Relaxed crystal structures

FeO (C2/c), relaxed in PBE0:
{"group": "C2/c", "cell": {"a": 10.171, "b": 3.091, "c": 5.282, "beta": 101.8}, "sites": [["Fe", "4c", 0.25, 0.25, 0], ["Fe", "4e", 0, 0.2659, 0.25], ["O", "8f", 0.3739, 0.7274, 0.8966]]}

ZnO (Fm-3m), relaxed in r2SCAN+U:
{"group": "Fm-3m", "cell": {"a": 4.267}, "sites": [["Zn", "4a", 0, 0, 0], ["O", "4b", 0.5, 0.5, 0.5]]}

ZnFe7O8 (P-1), relaxed in r2SCAN+U:
{"group": "P-1", "cell": {"a": 6.109, "b": 5.328, "c": 5.342, "alpha": 99.4, "beta": 90.55, "gamma": 72.55}, "sites": [["Zn", "1a", 0, 0, 0], ["Fe", "1d", 0.5, 0, 0], ["Fe", "2i", 0.2501, -0.0049, 0.4982], ["Fe", "2i", 0.1254, 0.4996, 0.2488], ["Fe", "2i", 0.6301, 0.5024, 0.253], ["O", "2i", 0.1995, 0.2311, 0.8839], ["O", "2i", 0.7014, 0.2675, 0.8918], ["O", "2i", 0.549, 0.7483, 0.6044], ["O", "2i", 0.0384, 0.7532, 0.6263]]}

ZnFe7O8 (P2/c), relaxed in r2SCAN+U:
{"group": "P2/n", "cell": {"a": 10.2, "b": 6.187, "c": 5.272, "beta": 100.87}, "sites": [["Zn", "2e", 0.25, 0.2519, 0.25], ["Fe", "2e", 0.25, 0.7531, 0.25], ["Fe", "2f", 0.75, 0.0013, 0.25], ["Fe", "2f", 0.75, 0.5077, 0.25], ["Fe", "2a", 0, 0, 0], ["Fe", "2c", 0, 0.5, 0], ["Fe", "4g", 0.5014, 0.2506, 0.0001], ["O", "4g", 0.1238, 0.2408, 0.8985], ["O", "4g", 0.1255, 0.7406, 0.8979], ["O", "4g", 0.6259, 0.4944, 0.8962], ["O", "4g", 0.6256, 0.9869, 0.8966]]}

ZnFe6O7 (R-3), relaxed in r2SCAN+U:
{"group": "R-3", "cell": {"a": 8.109, "c": 7.516}, "sites": [["Zn", "3a", 0, 0, 0], ["Fe", "18f", 0.3837, 0.9039, 0.3335], ["O", "18f", 0.1721, 0.9326, 0.1629], ["O", "3b", 0, 0, 0.5]]}

ZnFe6O7 (C2), relaxed in r2SCAN+U:
{"group": "C2", "cell": {"a": 10.02, "b": 3.049, "c": 9.421, "beta": 97.09}, "sites": [["Zn", "2a", 0, 0, 0], ["Fe", "4c", 0.2834, -0.0218, 0.1418], ["Fe", "4c", 0.5707, -0.0135, 0.2839], ["Fe", "4c", 0.8571, -0.0126, 0.428], ["O", "4c", 0.1412, 0.506, 0.0702], ["O", "4c", 0.429, 0.4446, 0.2097], ["O", "4c", 0.7144, 0.5312, 0.3572], ["O", "2b", 0, 0.4427, 0.5]]}
